Relaxed point defects in Ga2SeTe (R3m)

Each is one defect in a periodic cell, named by the atoms that it adds and removes. Nearby atoms may have rearranged, and its site needn't be the most stable one. Unless it was free, the lattice is the bulk crystal's, which may come from another functional.

One Ga vacancy (Ga23Se12Te12, charge -1), relaxed in r2SCAN+rVV10:
47
Lattice="-7.8426 2.2639 -8.2103 -1.9606 -7.9238 -8.2103 -9.8032 1.132 8.2103" pbc="T T T"
Ga -9.582 -5.799 -14.75
Se -11.513 -4.666 -13.439
Se -7.875 -4.582 -13.056
Te -3.948 -6.724 -9.729
Te -5.997 -3.272 -9.65
Te -9.831 -3.373 -9.57
Te -13.802 -3.393 -9.513
Te -7.952 0.361 -8.84
Ga -7.849 -4.534 -8.29
Ga -11.79 -4.501 -8.216
Ga -15.722 -4.505 -8.115
Ga -9.892 -1.198 -8.132
Ga -5.915 -1.12 -8.15
Ga -3.874 -4.538 -6.002
Ga -7.801 -4.556 -5.848
Ga -11.73 -4.539 -5.775
Ga -13.691 -1.102 -5.799
Ga -15.606 -4.543 -5.701
Ga -9.776 -1.207 -5.717
Ga -5.811 -1.223 -5.737
Se -7.763 -6.817 -4.796
Se -7.776 0.022 -4.828
Se -5.817 -3.521 -4.724
Se -1.975 -3.413 -4.746
Se -13.652 -3.346 -4.669
Se -15.645 0.037 -4.684
Se -11.736 0.046 -4.732
Se -9.747 -3.49 -4.648
Se -3.874 -0.04 -4.63
Te -7.863 -2.289 -1.381
Te -3.922 -2.311 -1.382
Te -11.756 -2.184 -1.38
Te -5.935 1.144 -1.438
Te -13.816 1.204 -1.314
Te -9.85 1.17 -1.349
Te -10.172 -5.76 -0.672
Ga -13.794 -3.377 -0.227
Ga -3.876 0.043 -0.221
Ga -7.859 0.006 -0.081
Ga -5.889 -3.363 -0.028
Ga -9.824 -3.301 0.029
Ga -11.829 0.057 -0.026
Ga -3.881 -0.035 2.205
Ga -9.759 -3.375 2.445
Ga -11.75 -0.004 2.414
Ga -7.805 -0.01 2.356
Se -9.753 1.103 3.494

One Ga vacancy (Ga23Se12Te12, charge -3), loosely relaxed in r2SCAN+rVV10:
47
Lattice="-7.8426 2.2639 -8.2103 -1.9606 -7.9238 -8.2103 -9.8032 1.132 8.2103" pbc="T T T"
Ga -9.868 -5.665 -15.487
Se -11.851 -4.486 -12.953
Se -7.761 -4.486 -12.977
Te -13.753 -3.394 -9.588
Te -9.795 -3.397 -9.626
Te -5.864 -3.386 -9.616
Te -3.864 -6.813 -9.534
Te -7.832 0.079 -9.473
Ga -3.945 -4.575 -8.256
Ga -11.758 -4.524 -8.315
Ga -7.822 -4.525 -8.313
Ga -9.754 -1.134 -8.269
Ga -15.708 -4.509 -8.223
Ga -5.919 -1.142 -8.246
Ga -11.745 -4.539 -5.884
Ga -7.838 -4.525 -5.873
Ga -3.97 -4.602 -5.825
Ga -15.693 -4.461 -5.799
Ga -13.684 -1.107 -5.848
Ga -9.716 -1.136 -5.838
Ga -5.962 -1.146 -5.821
Se -7.891 -6.778 -4.795
Se -13.643 -3.377 -4.768
Se -9.808 -3.445 -4.783
Se -5.904 -3.415 -4.76
Se -1.971 -3.409 -4.782
Se -7.843 -0.072 -4.768
Se -11.729 0.025 -4.802
Se -3.94 0.001 -4.769
Se -15.637 0.056 -4.767
Te -7.849 -2.292 -1.388
Te -3.907 -2.253 -1.358
Te -9.825 1.121 -1.405
Te -5.884 1.13 -1.416
Te -11.767 -2.28 -1.347
Te -13.739 1.139 -1.349
Te -9.901 -5.713 -1.196
Ga -5.871 -3.393 -0.065
Ga -11.78 -0.009 -0.06
Ga -7.839 -0.009 -0.108
Ga -3.883 0.046 -0.071
Ga -9.791 -3.425 -0.018
Ga -7.846 0.013 2.32
Ga -9.748 -3.444 2.406
Ga -11.808 -0.02 2.365
Ga -3.879 0.081 2.362
Se -9.819 1.118 3.412

One Ga vacancy (Ga23Se12Te12, charge -2, atomic moments summing to 0.7 μB), loosely relaxed in r2SCAN+rVV10:
47
Lattice="-7.8426 2.2639 -8.2103 -1.9606 -7.9238 -8.2103 -9.8032 1.132 8.2103" pbc="T T T"
Ga -9.837 -5.678 -15.503
Se -11.743 -4.542 -13.13
Se -7.842 -4.525 -13.095
Te -5.89 -3.395 -9.665
Te -13.738 -3.396 -9.615
Te -9.8 -3.4 -9.64
Te -3.818 -6.838 -9.363
Te -7.836 0.123 -9.337
Ga -11.758 -4.526 -8.307
Ga -7.828 -4.525 -8.314
Ga -9.8 -1.167 -8.26
Ga -15.668 -4.524 -8.23
Ga -11.753 -4.536 -5.868
Ga -7.834 -4.525 -5.865
Ga -3.965 -4.561 -5.827
Ga -15.685 -4.481 -5.803
Ga -9.746 -1.16 -5.831
Ga -5.931 -1.162 -5.821
Ga -13.692 -1.118 -5.844
Se -7.841 0.018 -4.909
Se -7.884 -6.769 -4.765
Se -9.803 -3.449 -4.757
Se -1.962 -3.398 -4.767
Se -15.644 0.045 -4.754
Se -11.741 0.015 -4.788
Se -3.927 -0.004 -4.755
Se -13.665 -3.385 -4.748
Se -5.906 -3.416 -4.727
Te -11.768 -2.263 -1.363
Te -7.846 -2.274 -1.409
Te -3.917 -2.26 -1.372
Te -13.735 1.137 -1.367
Te -9.813 1.127 -1.411
Te -5.885 1.139 -1.442
Te -9.941 -5.732 -1.084
Ga -5.88 -3.399 -0.074
Ga -11.77 0.003 -0.065
Ga -7.83 0.001 -0.102
Ga -3.944 0.021 -0.062
Ga -13.763 -3.375 -0.048
Ga -9.788 -3.378 -0.024
Ga -15.685 -0.044 -0.041
Ga -7.84 0.013 2.335
Ga -9.755 -3.42 2.402
Ga -11.792 -0.012 2.366
Ga -3.915 0.061 2.366
Se -9.811 1.124 3.429

One Te vacancy (Ga24Se12Te11, charge -2), loosely relaxed in r2SCAN+rVV10:
47
Lattice="-7.8426 2.2639 -8.2103 -1.9606 -7.9238 -8.2103 -9.8032 1.132 8.2103" pbc="T T T"
Ga -9.769 -5.629 -14.073
Se -11.786 -4.502 -12.915
Se -7.818 -4.623 -12.773
Te -4.001 -6.712 -9.562
Te -13.685 -3.4 -9.572
Te -5.904 -3.258 -9.574
Te -9.772 -3.303 -9.54
Te -7.786 0.298 -9.44
Ga -11.733 -4.517 -8.255
Ga -7.821 -4.512 -8.283
Ga -15.859 -4.081 -8.207
Ga -9.747 -1 -8.227
Ga -7.836 -4.533 -5.851
Ga -15.658 -4.562 -5.801
Ga -11.761 -4.54 -5.828
Ga -3.936 -4.534 -5.847
Ga -13.711 -1.156 -5.843
Ga -9.795 -1.12 -5.794
Ga -5.88 -1.123 -5.779
Se -7.895 -6.8 -4.767
Se -1.904 -3.458 -4.843
Se -15.724 -0.07 -4.813
Se -13.656 -3.386 -4.694
Se -9.79 -3.421 -4.743
Se -5.894 -3.403 -4.727
Se -3.887 -0.07 -4.684
Se -11.773 0.009 -4.712
Se -7.856 -0.004 -4.705
Te -3.912 -2.227 -1.357
Te -9.808 1.138 -1.377
Te -7.982 -2.485 -1.303
Te -11.709 -2.33 -1.305
Te -5.938 1.086 -1.32
Te -13.81 1.378 -1.266
Ga -11.539 -6.26 -0.091
Ga -9.737 -4.468 -0.094
Ga -5.869 -3.395 -0.074
Ga -13.75 -3.303 -0.068
Ga -7.926 -0.158 -0.083
Ga -11.818 0.017 -0.1
Ga -3.923 0.021 -0.009
Ga -15.698 0.121 0.007
Ga -9.785 -3.641 2.245
Ga -7.879 -0.064 2.339
Ga -11.776 -0.036 2.34
Ga -3.918 0.011 2.418
Se -9.802 1.109 3.449

One Te vacancy (Ga24Se12Te11, charge -4), loosely relaxed in r2SCAN+rVV10:
47
Lattice="-7.8426 2.2639 -8.2103 -1.9606 -7.9238 -8.2103 -9.8032 1.132 8.2103" pbc="T T T"
Ga -9.834 -5.716 -14.064
Se -7.834 -4.629 -12.811
Se -11.852 -4.435 -12.849
Te -3.845 -6.799 -9.555
Te -5.854 -3.327 -9.557
Te -13.801 -3.382 -9.472
Te -9.817 -3.308 -9.5
Te -7.81 0.123 -9.507
Ga -7.82 -4.472 -8.277
Ga -11.811 -4.461 -8.207
Ga -9.744 -1.013 -8.189
Ga -16.156 -4.118 -8.144
Ga -3.908 -4.551 -5.878
Ga -15.637 -4.611 -5.778
Ga -11.778 -4.493 -5.776
Ga -7.838 -4.532 -5.848
Ga -13.701 -1.127 -5.786
Ga -9.76 -1.112 -5.757
Ga -5.882 -1.147 -5.782
Se -15.772 -0.069 -4.878
Se -5.877 -3.436 -4.766
Se -7.887 -6.78 -4.748
Se -9.771 -3.42 -4.708
Se -11.739 0.076 -4.723
Se -13.61 -3.322 -4.601
Se -3.943 -0.157 -4.599
Se -7.816 -0.115 -4.614
Te -11.73 -2.18 -1.36
Te -7.916 -2.307 -1.258
Te -3.92 -2.233 -1.274
Te -9.82 1.187 -1.292
Te -5.886 1.171 -1.343
Te -13.84 1.395 -1.309
Ga -9.82 -4.392 -0.575
Ga -11.25 -6.488 -0.068
Ga -13.649 -3.38 -0.106
Ga -7.845 -0.037 -0.052
Ga -11.893 0.083 -0.071
Ga -5.922 -3.378 -0.003
Ga -15.674 0.07 -0.016
Ga -3.858 0.086 -0.034
Ga -9.781 -3.799 1.965
Ga -11.837 -0.044 2.365
Ga -7.876 -0.037 2.362
Ga -3.894 0.084 2.404
Se -11.682 -2.35 3.291
Se -9.835 1.12 3.452

One Te vacancy (Ga24Se12Te11, charge -1, atomic moments summing to 0.6 μB), relaxed in r2SCAN+rVV10:
47
Lattice="-7.8426 2.2639 -8.2103 -1.9606 -7.9238 -8.2103 -9.8032 1.132 8.2103" pbc="T T T"
Ga -9.741 -5.608 -13.997
Se -11.776 -4.503 -12.933
Se -7.828 -4.572 -12.727
Te -3.91 -6.742 -9.553
Te -13.764 -3.409 -9.559
Te -9.792 -3.317 -9.563
Te -5.895 -3.313 -9.598
Te -7.765 0.259 -9.463
Ga -11.764 -4.529 -8.278
Ga -7.838 -4.529 -8.294
Ga -9.755 -1.014 -8.25
Ga -15.937 -4.163 -8.212
Ga -11.768 -4.534 -5.85
Ga -7.835 -4.524 -5.86
Ga -15.722 -4.505 -5.777
Ga -3.941 -4.515 -5.832
Ga -13.715 -1.136 -5.849
Ga -9.809 -1.115 -5.816
Ga -5.883 -1.137 -5.799
Se -7.877 -6.795 -4.782
Se -9.801 -3.411 -4.765
Se -1.921 -3.424 -4.809
Se -15.706 -0.038 -4.784
Se -13.692 -3.385 -4.735
Se -5.9 -3.4 -4.715
Se -11.773 0.003 -4.713
Se -7.849 0.002 -4.728
Se -3.9 -0.023 -4.735
Te -3.917 -2.24 -1.386
Te -9.803 1.126 -1.407
Te -7.983 -2.484 -1.312
Te -11.673 -2.403 -1.271
Te -5.912 1.074 -1.337
Te -13.794 1.318 -1.276
Ga -9.795 -4.253 -0.056
Ga -5.865 -3.393 -0.075
Ga -13.761 -3.34 -0.053
Ga -7.913 -0.137 -0.082
Ga -11.767 -0.002 -0.082
Ga -11.486 -6.363 -0.023
Ga -3.885 0.002 -0.034
Ga -15.696 0.058 -0.014
Ga -9.786 -3.564 2.326
Ga -7.872 -0.04 2.344
Ga -11.752 -0.009 2.355
Ga -3.912 -0.002 2.397
Se -9.792 1.133 3.459

One Te vacancy (Ga24Se12Te11, charge -3, atomic moments summing to 0.5 μB), loosely relaxed in r2SCAN+rVV10:
47
Lattice="-7.8426 2.2639 -8.2103 -1.9606 -7.9238 -8.2103 -9.8032 1.132 8.2103" pbc="T T T"
Ga -9.832 -5.691 -14.073
Se -11.828 -4.471 -12.884
Se -7.84 -4.636 -12.796
Te -3.956 -6.738 -9.583
Te -13.706 -3.393 -9.552
Te -5.862 -3.274 -9.569
Te -9.778 -3.305 -9.524
Te -7.794 0.23 -9.481
Ga -7.801 -4.489 -8.287
Ga -11.752 -4.503 -8.238
Ga -15.926 -4.062 -8.191
Ga -9.739 -0.998 -8.213
Ga -7.83 -4.533 -5.853
Ga -3.937 -4.546 -5.858
Ga -15.658 -4.571 -5.794
Ga -11.773 -4.521 -5.809
Ga -13.708 -1.152 -5.831
Ga -9.784 -1.117 -5.777
Ga -5.896 -1.138 -5.778
Se -1.902 -3.467 -4.867
Se -7.888 -6.788 -4.761
Se -15.745 -0.076 -4.845
Se -13.642 -3.359 -4.657
Se -9.782 -3.424 -4.74
Se -5.886 -3.42 -4.735
Se -3.923 -0.098 -4.663
Se -11.765 0.029 -4.712
Se -7.841 -0.067 -4.649
Te -7.958 -2.421 -1.274
Te -11.676 -2.3 -1.31
Te -3.907 -2.23 -1.333
Te -9.808 1.142 -1.329
Te -5.904 1.133 -1.343
Te -13.828 1.415 -1.279
Ga -9.777 -4.442 -0.22
Ga -11.477 -6.344 -0.093
Ga -5.885 -3.389 -0.054
Ga -13.696 -3.334 -0.083
Ga -7.867 -0.117 -0.074
Ga -11.864 0.03 -0.098
Ga -3.899 0.046 -0.023
Ga -15.688 0.113 -0.001
Ga -9.802 -3.689 2.169
Ga -11.803 -0.033 2.343
Ga -7.878 -0.049 2.347
Ga -3.916 0.034 2.412
Se -9.816 1.119 3.455

One Se vacancy (Ga24Se11Te12, charge +2), relaxed in r2SCAN+rVV10:
47
Lattice="-7.8426 2.2639 -8.2103 -1.9606 -7.9238 -8.2103 -9.8032 1.132 8.2103" pbc="T T T"
Se -11.824 -4.546 -12.894
Te -3.953 -6.795 -9.558
Te -13.694 -3.383 -9.591
Te -9.788 -3.409 -9.566
Te -5.892 -3.4 -9.554
Te -7.865 -0.025 -9.557
Ga -15.651 -4.537 -8.341
Ga -11.743 -4.526 -8.243
Ga -7.84 -4.528 -8.214
Ga -9.821 -1.166 -8.231
Ga -15.251 -4.74 -5.951
Ga -8.297 2.006 -5.933
Ga -11.691 -4.526 -5.809
Ga -7.815 -4.513 -5.788
Ga -3.933 -4.531 -5.826
Ga -9.865 -1.191 -5.798
Ga -13.733 -1.134 -5.837
Ga -5.887 -1.128 -5.828
Se -7.849 -6.764 -4.666
Se -13.682 -3.394 -4.684
Se -9.781 -3.41 -4.67
Se -5.85 -3.37 -4.702
Se -1.952 -3.382 -4.696
Se -11.804 -0.013 -4.71
Se -7.885 -0.037 -4.682
Se -3.903 0.007 -4.691
Se -15.672 0.05 -4.702
Te -11.775 -2.269 -1.362
Te -7.835 -2.236 -1.366
Te -13.726 1.109 -1.37
Te -5.889 1.165 -1.374
Te -9.811 -5.669 -1.319
Te -3.917 -2.264 -1.341
Te -9.815 1.133 -1.339
Ga -9.791 -3.388 -0.115
Ga -5.887 -3.395 -0.054
Ga -13.727 -3.4 -0.04
Ga -15.687 0.001 -0.044
Ga -11.761 -0.011 -0.035
Ga -7.828 0.03 -0.038
Ga -3.963 -0.001 -0.03
Ga -9.782 -2.934 2.269
Ga -11.735 0.02 2.401
Ga -4.01 -0.013 2.405
Ga -7.809 0.08 2.394
Se -9.787 1.148 3.499
Ga -9.828 1.116 8.109

One Se vacancy (Ga24Se11Te12, charge -2), loosely relaxed in r2SCAN+rVV10:
47
Lattice="-7.8426 2.2639 -8.2103 -1.9606 -7.9238 -8.2103 -9.8032 1.132 8.2103" pbc="T T T"
Ga -9.8 -5.348 -13.995
Se -11.881 -4.421 -12.958
Te -7.867 0.034 -9.665
Te -3.961 -6.724 -9.611
Te -13.702 -3.369 -9.628
Te -9.801 -3.398 -9.631
Te -5.891 -3.367 -9.613
Ga -15.627 -4.587 -8.283
Ga -11.76 -4.527 -8.297
Ga -7.841 -4.522 -8.288
Ga -9.803 -1.107 -8.338
Ga -3.996 -4.512 -8.183
Ga -13.672 -1.143 -8.21
Ga -11.707 -4.514 -5.867
Ga -7.846 -4.455 -5.859
Ga -9.757 -1.035 -5.9
Ga -5.899 -0.97 -5.884
Ga -3.973 -4.37 -5.758
Ga -15.604 -4.286 -5.831
Ga -17.556 -2.745 -5.759
Ga -13.686 -1.053 -5.783
Se -7.84 -6.724 -4.766
Se -13.575 -3.355 -4.751
Se -9.779 -3.32 -4.793
Se -5.976 -3.231 -4.76
Se -15.64 -0.04 -4.759
Se -11.683 0.071 -4.764
Se -7.846 0.158 -4.811
Se -3.977 0.19 -4.772
Se -2.064 -3.324 -4.724
Te -9.791 -5.744 -1.418
Te -3.957 -2.23 -1.416
Te -13.664 1.068 -1.435
Te -5.933 1.121 -1.384
Te -9.813 1.097 -1.332
Te -11.674 -2.356 -1.091
Te -7.95 -2.366 -1.123
Ga -3.925 0.023 -0.083
Ga -15.696 0.067 -0.118
Ga -7.853 -0.014 0.029
Ga -0.056 0.01 -0.034
Ga -11.772 0.001 0.051
Ga -9.809 -3.672 0.337
Ga -3.94 0.07 2.349
Ga -7.835 -0.073 2.454
Ga -11.839 0.011 2.471
Se -9.804 1.16 3.458

One Se vacancy (Ga24Se11Te12, charge -4), loosely relaxed in r2SCAN+rVV10:
47
Lattice="-7.8426 2.2639 -8.2103 -1.9606 -7.9238 -8.2103 -9.8032 1.132 8.2103" pbc="T T T"
Ga -9.367 -5.517 -13.931
Se -11.723 -4.548 -13.065
Te -3.932 -6.794 -9.709
Te -5.872 -3.397 -9.684
Te -9.842 -3.43 -9.636
Te -7.812 -0.027 -9.632
Te -13.932 -3.461 -9.262
Ga -7.823 -4.532 -8.358
Ga -9.782 -1.136 -8.334
Ga -1.979 -7.916 -8.198
Ga -11.788 -4.528 -8.219
Ga -5.91 -1.205 -8.22
Ga -16.065 -4.295 -7.504
Ga -7.781 -4.569 -5.925
Ga -3.842 -4.589 -5.911
Ga -9.701 -1.142 -5.902
Ga -11.726 -4.509 -5.803
Ga -17.49 -1.518 -5.797
Ga -5.819 -1.255 -5.794
Ga -13.621 -1.105 -5.807
Se -7.806 -6.805 -4.858
Ga -16.754 -3.822 -4.876
Se -5.848 -3.555 -4.791
Se -1.9 -3.549 -4.794
Se -9.687 -3.414 -4.817
Se -13.579 -3.324 -4.811
Se -3.894 -0.238 -4.767
Se -7.799 -0.094 -4.807
Se -15.564 0.076 -4.784
Se -11.636 0.072 -4.823
Te -7.812 -2.268 -1.455
Te -11.809 -2.175 -1.506
Te -5.903 1.125 -1.469
Te -9.847 -5.595 -1.39
Te -3.932 -2.305 -1.437
Te -9.857 1.145 -1.369
Te -13.786 1.353 -1.011
Ga -13.69 -3.407 -0.155
Ga -3.907 -0.002 -0.166
Ga -7.854 -0.019 -0.114
Ga -5.88 -3.352 -0.016
Ga -9.849 -3.298 -0.029
Ga -11.803 -0.022 -0.005
Ga -7.829 -0.023 2.316
Ga -3.834 0.027 2.267
Ga -11.787 -0.156 2.411
Se -9.788 1.09 3.425

One Se vacancy (Ga24Se11Te12, charge -3, atomic moments summing to 0.6 μB), loosely relaxed in r2SCAN+rVV10:
47
Lattice="-7.8426 2.2639 -8.2103 -1.9606 -7.9238 -8.2103 -9.8032 1.132 8.2103" pbc="T T T"
Ga -9.456 -5.706 -13.954
Se -11.679 -4.593 -13.059
Te -3.9 -6.825 -9.687
Te -5.865 -3.401 -9.672
Te -9.845 -3.433 -9.613
Te -7.807 -0.054 -9.63
Te -13.911 -3.453 -9.266
Ga -7.821 -4.531 -8.335
Ga -9.781 -1.141 -8.323
Ga -11.784 -4.532 -8.193
Ga -5.909 -1.212 -8.212
Ga -7.852 2.224 -8.216
Ga -16.007 -4.329 -7.659
Ga -7.775 -4.561 -5.899
Ga -3.806 -4.619 -5.906
Ga -9.726 -1.168 -5.892
Ga -11.782 -4.492 -5.773
Ga -17.422 -1.298 -5.802
Ga -5.796 -1.269 -5.78
Ga -13.637 -1.124 -5.794
Ga -16.895 -3.706 -5.294
Se -7.777 -6.796 -4.825
Se -5.804 -3.569 -4.772
Se -1.863 -3.545 -4.775
Se -9.712 -3.419 -4.794
Se -13.693 -3.345 -4.802
Se -7.807 -0.138 -4.777
Se -11.651 0.042 -4.799
Se -15.568 0.109 -4.759
Se -3.907 -0.182 -4.746
Te -11.802 -2.167 -1.459
Te -5.895 1.133 -1.466
Te -9.869 -5.592 -1.397
Te -3.926 -2.309 -1.426
Te -7.818 -2.243 -1.424
Te -9.859 1.151 -1.357
Te -13.779 1.33 -1.029
Ga -3.905 -0.005 -0.161
Ga -13.688 -3.43 -0.146
Ga -7.848 0.013 -0.109
Ga -9.835 -3.313 -0.046
Ga -5.881 -3.343 -0.005
Ga -11.79 -0.002 0.027
Ga -7.801 0.024 2.323
Ga -3.83 -0.001 2.278
Ga -11.785 -0.108 2.445
Se -9.775 1.106 3.435

One interstitial Ga atom (Ga25Se12Te12, charge +3), loosely relaxed in r2SCAN+rVV10:
49
Lattice="-7.8426 2.2639 -8.2103 -1.9606 -7.9238 -8.2103 -9.8032 1.132 8.2103" pbc="T T T"
Ga -9.814 -5.676 -14.032
Se -11.724 -4.486 -12.902
Se -7.827 -4.529 -12.939
Te -3.913 -6.836 -9.67
Te -5.913 -3.424 -9.662
Te -7.867 0.006 -9.662
Te -13.731 -3.395 -9.556
Te -9.813 -3.4 -9.573
Ga -15.667 -4.605 -8.255
Ga -7.824 -4.527 -8.286
Ga -11.763 -4.54 -8.237
Ga -9.591 -1.235 -8.161
Ga -13.925 -1.248 -8.116
Ga -3.917 -4.646 -6.012
Ga -5.976 -1.078 -6.006
Ga -8.001 -4.622 -5.817
Ga -11.771 -4.537 -5.805
Ga -15.636 -4.395 -5.794
Ga -9.75 -1.156 -5.738
Ga -13.728 -1.133 -5.708
Se -5.8 -3.36 -4.891
Se -2.077 -3.336 -4.852
Se -3.932 -0.131 -4.836
Se -7.874 -6.799 -4.67
Se -9.823 -3.424 -4.662
Se -15.682 0.026 -4.652
Se -11.725 0.023 -4.747
Se -7.789 -0.002 -4.687
Se -13.699 -3.401 -4.645
Ga -3.942 -2.283 -3.493
Te -11.745 -2.261 -1.461
Te -13.712 1.146 -1.464
Te -5.886 1.118 -1.371
Te -9.751 1.16 -1.419
Te -9.803 -5.664 -1.254
Te -7.854 -2.265 -1.335
Te -3.936 -2.271 -0.872
Ga -13.715 -3.415 -0.219
Ga -15.677 -0.004 -0.214
Ga -11.736 0.014 -0.195
Ga -9.862 -3.354 -0.04
Ga -7.846 0.005 -0.024
Ga -0.037 -0.037 -0.044
Ga -3.891 0.24 0.047
Ga -11.678 0.057 2.222
Ga -9.673 -3.429 2.418
Ga -7.854 -0.002 2.406
Ga -3.904 0.06 2.465
Se -9.824 1.122 3.488

One interstitial Ga atom (Ga25Se12Te12, charge -1), relaxed in r2SCAN+rVV10:
49
Lattice="-7.8426 2.2639 -8.2103 -1.9606 -7.9238 -8.2103 -9.8032 1.132 8.2103" pbc="T T T"
Ga -9.786 -5.614 -14.018
Se -11.76 -4.494 -12.956
Se -7.796 -4.538 -12.94
Te -3.87 -6.768 -9.559
Te -13.681 -3.361 -9.611
Te -9.774 -3.378 -9.643
Te -5.746 -3.347 -9.581
Te -7.779 0.021 -9.536
Ga -7.74 -4.547 -8.387
Ga -11.698 -4.534 -8.273
Ga -9.739 -1.146 -8.252
Ga -15.596 -4.51 -8.249
Ga -5.856 -1.113 -8.162
Ga -9.119 -5.463 -6.49
Ga -7.642 -2.924 -6.457
Ga -11.722 -4.575 -5.851
Ga -15.587 -4.477 -5.816
Ga -3.875 -4.468 -5.809
Ga -13.634 -1.141 -5.827
Ga -9.739 -1.09 -5.833
Ga -5.71 -0.982 -5.736
Se -7.849 -6.925 -4.751
Se -9.754 -3.391 -4.777
Se -13.653 -3.367 -4.711
Se -1.863 -3.411 -4.735
Se -5.733 -3.27 -4.732
Se -15.645 -0.156 -4.689
Se -11.712 0.013 -4.702
Se -7.788 0.082 -4.713
Te -9.742 -5.673 -1.362
Te -11.675 -2.268 -1.36
Te -7.782 -2.256 -1.368
Te -3.856 -2.252 -1.399
Te -9.763 1.121 -1.356
Te -5.823 1.057 -1.422
Te -13.665 1.146 -1.337
Ga -9.713 -3.411 -0.053
Ga -5.805 -3.375 -0.057
Ga -11.713 -6.765 -0.024
Ga -13.632 -3.382 -0.021
Ga -11.719 -0.007 -0.028
Ga -7.803 0.035 0.019
Ga -3.86 -0.02 -0.041
Ga -9.747 -3.445 2.37
Ga -11.697 -0.013 2.401
Ga -3.923 -0.017 2.388
Ga -7.818 -0.196 2.45
Se -9.765 1.088 3.488
Se -13.554 1.234 3.545

One interstitial Ga atom (Ga25Se12Te12, charge -3), loosely relaxed in r2SCAN+rVV10:
49
Lattice="-7.8426 2.2639 -8.2103 -1.9606 -7.9238 -8.2103 -9.8032 1.132 8.2103" pbc="T T T"
Se -12.012 -4.408 -12.948
Ga -9.703 -5.657 -11.892
Te -9.805 -3.456 -9.75
Te -5.866 -3.337 -9.704
Te -3.834 -6.774 -9.611
Te -13.744 -3.399 -9.62
Te -7.863 0.095 -9.485
Ga -11.746 -4.573 -8.4
Ga -7.803 -4.51 -8.397
Ga -15.71 -4.531 -8.292
Ga -9.833 -1.161 -8.345
Ga -9.001 1.264 -7.061
Ga -11.757 -4.624 -5.97
Ga -7.877 -4.56 -5.956
Ga -15.663 -4.541 -5.88
Ga -4.056 -4.535 -5.906
Ga -9.929 -1.331 -5.933
Ga -5.876 -1.191 -5.947
Ga -13.795 -1.075 -5.878
Se -7.921 -0.157 -5.052
Se -7.914 -6.773 -4.87
Se -13.647 -3.426 -4.889
Se -9.846 -3.592 -4.794
Se -5.983 -3.386 -4.814
Se -2.084 -3.428 -4.824
Se -11.768 -0.081 -4.798
Se -15.643 0.048 -4.824
Se -3.939 -0.028 -4.795
Se -17.35 -3.253 -4.73
Te -7.727 -2.195 -1.558
Te -11.776 -2.284 -1.47
Te -3.927 -2.294 -1.504
Te -9.843 1.065 -1.464
Te -13.714 1.164 -1.477
Te -5.779 1.113 -1.438
Te -9.871 -5.676 -1.277
Ga -9.649 -3.277 -0.158
Ga -15.682 0.031 -0.151
Ga -7.788 0.027 -0.156
Ga -13.745 -3.388 -0.116
Ga -5.867 -3.375 -0.105
Ga -3.734 -0.11 -0.075
Ga -11.814 -0.047 -0.136
Ga -11.717 -5.753 0.771
Ga -10.595 -3.871 1.953
Ga -11.832 -0.064 2.291
Ga -7.817 -0.086 2.276
Ga -3.904 -0.088 2.314
Se -9.845 1.049 3.313

One interstitial Ga atom (Ga25Se12Te12, charge +2, atomic moments summing to 0.7 μB), relaxed in r2SCAN+rVV10:
49
Lattice="-7.8426 2.2639 -8.2103 -1.9606 -7.9238 -8.2103 -9.8032 1.132 8.2103" pbc="T T T"
Ga -9.799 -5.667 -14.033
Se -11.715 -4.491 -12.896
Se -7.827 -4.523 -12.95
Te -3.925 -6.84 -9.641
Te -13.719 -3.376 -9.591
Te -9.819 -3.382 -9.596
Te -5.904 -3.421 -9.633
Te -7.877 0.01 -9.638
Ga -15.674 -4.556 -8.292
Ga -11.766 -4.522 -8.25
Ga -7.853 -4.535 -8.3
Ga -13.932 -1.25 -8.108
Ga -9.586 -1.245 -8.131
Ga -3.91 -4.625 -5.977
Ga -5.951 -1.085 -5.973
Ga -7.976 -4.605 -5.847
Ga -11.779 -4.522 -5.816
Ga -15.664 -4.421 -5.843
Ga -13.765 -1.152 -5.701
Ga -9.74 -1.166 -5.72
Se -5.873 -3.4 -4.912
Se -2 -3.378 -4.861
Se -3.923 -0.05 -4.853
Se -11.739 0.016 -4.762
Se -7.889 -6.789 -4.673
Se -13.724 -3.42 -4.662
Se -9.823 -3.436 -4.669
Se -15.701 0.018 -4.654
Se -7.784 0.009 -4.685
Ga -3.942 -2.286 -3.441
Te -11.741 -2.263 -1.448
Te -7.824 -2.268 -1.387
Te -13.709 1.144 -1.447
Te -5.881 1.111 -1.383
Te -9.758 1.157 -1.4
Te -9.813 -5.674 -1.35
Te -3.923 -2.26 -0.74
Ga -13.703 -3.414 -0.186
Ga -15.677 0.006 -0.183
Ga -11.743 0.005 -0.167
Ga -9.81 -3.389 -0.086
Ga -7.838 -0.016 -0.038
Ga -3.905 0.251 0.082
Ga -11.696 0.037 2.247
Ga -9.691 -3.432 2.362
Ga -7.845 -0.017 2.397
Ga -3.912 0.075 2.49
Se -9.817 1.126 3.461
Ga -9.818 1.115 8.163
